Relaxed structures from a DFT study of N on O's site in amorphous InGaZnO4

They can include metastable forms and reference structures, such as a clean host or a free molecule. Learned potentials proposed many of the starting structures, and made any amorphous part.

A periodic cell (Ga24In24NO95Zn24, charge -1), relaxed in r2SCAN:
168
Lattice="12.9211 0 0 0 12.9211 0 0 0 12.9211" pbc="T T T"
O 3.575 12.324 0.047
Zn 11.949 5.244 0.081
Ga 8.908 6.783 0.075
O 9.17 11.505 0.163
O 8.367 3.612 0.353
In 3.697 4.685 0.473
O 2.847 6.748 0.483
Ga 10.06 0.093 0.569
O 5.96 7.843 0.591
Ga 4.127 8.165 0.775
O 1.252 11.206 0.815
O 11.408 9.704 1.042
O 6.473 1.414 1.197
O 5.787 4.844 1.16
O 3.465 2.468 1.313
In 7.398 9.637 1.259
O 9.663 1.582 1.543
O 0.531 2.582 1.457
In 12.114 7.828 1.486
Ga 12.513 11.053 1.491
O 12.908 5.88 1.588
O 11.551 12.646 1.586
Ga 7.974 2.362 1.673
O 3.704 9.694 1.654
O 8.149 6.517 1.822
In 11.466 2.711 2.049
Ga 6.244 6.459 2.003
In 2.927 11.561 2.001
Ga 2.004 3.173 2.326
Zn 1.693 6.52 2.321
Zn 4.912 1.506 2.367
O 2.839 4.851 2.403
O 4.523 7.26 2.577
O 0.942 8.433 2.601
O 10.769 4.425 2.912
O 8.767 9.856 2.926
O 6.11 9.968 2.861
O 3.753 0.12 3.116
Zn 9.39 5.708 3.077
O 10.784 7.29 3.19
O 8.118 2.885 3.397
O 12.602 10.973 3.356
Zn 12.203 5.458 3.684
In 4.212 9.157 3.659
O 4.995 2.816 3.761
In 11.307 12.593 3.802
Zn 3.974 5.935 3.927
O 6.226 5.892 3.923
Ga 9.833 8.679 3.889
Ga 0.879 9.702 3.931
O 11.58 1.77 3.958
O 2.536 10.609 3.969
O 9.183 0.181 4.053
O 1.912 2.722 4.091
O 1.021 6.062 4.197
Ga 7.245 9.696 4.264
Zn 9.624 2.127 4.409
In 6.661 3.87 4.394
O 8.184 8.155 4.73
Ga 3.567 2.992 4.896
O 8.657 5.308 4.972
In 2.955 12.714 5
O 3.343 7.64 5.078
O 0.944 0.237 5.153
Ga 7.395 6.638 5.23
Ga 7.871 12.726 5.232
O 5.508 9.383 5.324
O 10.648 9.521 5.303
In 0.232 2.419 5.352
O 3.836 4.732 5.42
Ga 1.564 7.237 5.431
O 6.107 0.128 5.485
O 12.032 4.312 5.469
O 0.621 8.832 5.591
O 7.768 10.861 5.624
O 11.304 12.318 5.849
O 3.6 1.574 6.087
O 9.495 2.738 6.23
O 6.333 3.476 6.364
In 10.121 4.728 6.463
In 9.796 11.069 6.459
Zn 4.703 7.972 6.57
In 5.614 11.13 6.625
O 3.552 11.545 6.585
Ga 12.906 12.624 6.653
O 6.468 6.839 6.803
O 10.648 6.889 6.895
In 11.827 8.617 6.853
O 8.689 12.846 6.947
In 5.706 1.564 7.019
O 1.6 3.556 6.977
Zn 0.089 4.914 7.041
O 1.279 6.457 7.135
O 12.905 1.451 7.261
In 3.043 5.093 7.273
Zn 6.754 4.925 7.504
Ga 8.98 1.664 7.592
O 0.466 11.168 7.628
Zn 2.294 10.714 7.686
Zn 2.414 1.975 7.791
O 3.871 6.876 7.975
O 5.481 9.553 8.032
O 10.716 10.11 8.036
O 8.643 5.317 8.084
O 11.531 4.329 8.177
O 5.706 12.504 8.243
O 7.361 1.813 8.431
Ga 9.545 6.934 8.377
Zn 6.693 8.082 8.394
O 4.375 2.055 8.562
Zn 11.986 2.386 8.616
Zn 1.736 7.697 8.694
O 8.496 8.374 8.841
O 10.242 1.558 8.902
O 12.773 8.398 8.895
O 2.751 9.318 8.866
O 2.133 0.533 9.111
Zn 7.3 0.052 9.264
O 3.19 4.398 9.273
O 6.083 5.021 9.275
In 12.394 10.455 9.42
Zn 9.411 9.914 9.52
In 4.186 0.164 9.591
Ga 4.423 9.537 9.59
In 4.417 6.26 9.936
O 10.482 6.471 9.866
O 8.911 11.842 9.929
O 11.937 12.548 9.879
Ga 11.289 4.71 10
In 5.009 3.342 10.091
Zn 8.113 5.011 10.082
Ga 10.247 0.256 10.161
O 12.773 3.153 10.247
O 5.519 8.085 10.188
Ga 0.787 0.058 10.286
O 2.245 6.653 10.392
In 1.483 4.562 10.469
O 4.134 11.144 10.508
O 9.726 3.909 10.592
O 1.088 11.16 10.559
O 10.884 9.6 10.805
In 11.812 7.65 10.91
O 12.605 5.586 11.101
O 6.527 12.874 11.112
O 4.353 1.571 11.239
O 6.706 3.138 11.329
O 4.719 4.987 11.61
N 7.712 6.068 11.712
Zn 6.761 7.823 11.695
Zn 7.886 11.605 11.681
O 9.964 1.067 11.829
O 0.946 0.905 11.892
Ga 1.975 7.56 11.975
O 3.323 8.871 11.973
In 2.393 10.718 12.014
Ga 9.684 2.954 12.131
Zn 5.208 11.671 12.15
Zn 6.21 1.509 12.205
O 2.079 3.644 12.225
Zn 0.153 2.646 12.28
O 0.339 8.218 12.302
O 6.552 10.412 12.445
Ga 6.768 4.617 12.481
In 2.797 1.468 12.57
Zn 10.111 9.827 12.591
O 8.567 8.627 12.719
O 11.34 3.389 12.907
O 10.754 6.844 12.885

A periodic cell (Ga24In24NO95Zn24, charge -1), relaxed in HSE06:
168
Lattice="12.9211 0 0 0 12.9211 0 0 0 12.9211" pbc="T T T"
Zn 11.941 5.263 0.076
Ga 8.901 6.797 0.079
O 9.217 11.524 0.138
O 3.565 12.313 0.051
O 8.368 3.574 0.345
In 3.684 4.696 0.459
O 2.845 6.757 0.484
Ga 10.096 0.103 0.56
O 5.945 7.842 0.594
Ga 4.118 8.167 0.791
O 1.26 11.203 0.827
O 11.426 9.703 1.032
O 5.768 4.853 1.13
O 6.478 1.413 1.205
O 3.456 2.451 1.306
In 7.376 9.621 1.27
O 9.684 1.579 1.545
O 0.528 2.585 1.464
In 12.099 7.832 1.496
Ga 12.522 11.047 1.5
O 12.889 5.897 1.59
O 11.568 12.642 1.586
Ga 7.989 2.337 1.681
O 3.7 9.681 1.686
O 8.135 6.491 1.812
Ga 6.235 6.447 2.001
In 2.93 11.544 2.008
In 11.476 2.722 2.052
Ga 2.009 3.164 2.322
Zn 1.675 6.519 2.312
Zn 4.905 1.499 2.371
O 2.832 4.844 2.379
O 4.535 7.253 2.59
O 0.913 8.436 2.61
O 10.773 4.421 2.906
O 8.751 9.848 2.921
O 6.102 9.948 2.869
O 3.756 0.096 3.122
Zn 9.387 5.701 3.082
O 10.762 7.294 3.18
O 8.117 2.889 3.396
O 12.598 10.981 3.359
Zn 12.2 5.463 3.687
In 4.209 9.153 3.673
O 4.986 2.815 3.762
In 11.302 12.607 3.781
Zn 3.969 5.923 3.929
O 6.234 5.857 3.919
Ga 9.808 8.671 3.886
Ga 0.869 9.707 3.934
O 11.591 1.771 3.951
O 2.528 10.599 3.97
O 9.189 0.189 4.056
O 1.913 2.73 4.089
O 1.025 6.069 4.195
Ga 7.235 9.696 4.269
Zn 9.633 2.136 4.416
In 6.654 3.845 4.396
O 8.156 8.141 4.703
Ga 3.563 2.99 4.901
O 8.67 5.314 4.987
In 2.963 12.72 5.002
O 3.339 7.642 5.076
O 0.973 0.259 5.175
Ga 7.391 6.622 5.222
Ga 7.891 12.715 5.24
In 0.236 2.423 5.349
O 5.498 9.403 5.331
O 10.625 9.482 5.312
O 3.826 4.726 5.43
Ga 1.56 7.245 5.427
O 6.136 0.127 5.519
O 12.022 4.31 5.467
O 0.603 8.828 5.59
O 7.782 10.856 5.617
O 11.332 12.265 5.804
O 3.622 1.577 6.089
O 9.498 2.74 6.24
O 6.34 3.473 6.361
In 9.817 11.055 6.439
In 10.119 4.725 6.475
Zn 4.705 7.968 6.566
In 5.61 11.141 6.63
O 3.558 11.545 6.566
Ga 12.901 12.637 6.641
O 6.472 6.841 6.794
O 10.655 6.882 6.911
In 11.818 8.606 6.853
O 8.739 12.829 6.931
In 5.72 1.57 7.032
O 1.596 3.545 6.962
Zn 0.086 4.909 7.03
O 1.278 6.457 7.126
O 12.833 1.461 7.227
In 3.019 5.097 7.266
Zn 6.749 4.928 7.51
Ga 9.004 1.641 7.587
O 0.473 11.21 7.647
Zn 2.291 10.726 7.673
Zn 2.455 1.996 7.797
O 3.872 6.859 7.963
O 5.506 9.568 8.034
O 10.727 10.116 8.024
O 8.641 5.322 8.096
O 11.528 4.342 8.178
O 5.691 12.504 8.254
O 7.383 1.78 8.409
Ga 9.553 6.928 8.387
Zn 6.709 8.093 8.383
O 4.398 2.063 8.576
Zn 11.979 2.401 8.615
Zn 1.732 7.706 8.695
O 8.51 8.371 8.84
O 2.775 9.317 8.827
O 10.242 1.551 8.914
O 12.773 8.415 8.883
O 2.141 0.546 9.11
Zn 7.291 0.043 9.277
O 3.149 4.391 9.253
O 6.058 5.013 9.274
In 12.398 10.459 9.413
Zn 9.428 9.919 9.512
In 4.184 0.174 9.594
Ga 4.431 9.548 9.572
In 4.404 6.264 9.914
O 10.5 6.478 9.868
O 8.911 11.846 9.939
O 11.943 12.539 9.895
Ga 11.298 4.717 10.002
In 4.971 3.363 10.111
Zn 8.108 5.002 10.085
Ga 10.254 0.248 10.165
O 12.779 3.175 10.241
O 5.503 8.084 10.182
Ga 0.797 0.051 10.276
O 2.244 6.666 10.391
In 1.486 4.575 10.487
O 4.133 11.148 10.497
O 9.738 3.92 10.604
O 1.096 11.157 10.555
O 10.894 9.596 10.8
In 11.815 7.656 10.911
O 12.609 5.593 11.101
O 6.527 12.884 11.126
O 4.337 1.567 11.239
O 6.665 3.156 11.339
O 4.646 4.999 11.58
N 7.715 6.057 11.722
Zn 6.731 7.787 11.698
Zn 7.889 11.63 11.71
O 9.993 1.077 11.828
O 0.962 0.908 11.874
Ga 1.979 7.57 11.975
O 3.304 8.893 12.003
In 2.384 10.732 12.02
Ga 9.71 2.954 12.131
Zn 5.203 11.671 12.137
Zn 6.202 1.521 12.21
O 2.072 3.643 12.228
Zn 0.162 2.646 12.275
O 0.337 8.205 12.29
Ga 6.808 4.6 12.507
O 6.562 10.449 12.491
In 2.796 1.458 12.572
Zn 10.113 9.822 12.596
O 8.555 8.632 12.737
O 11.351 3.397 12.914
O 10.743 6.858 12.885
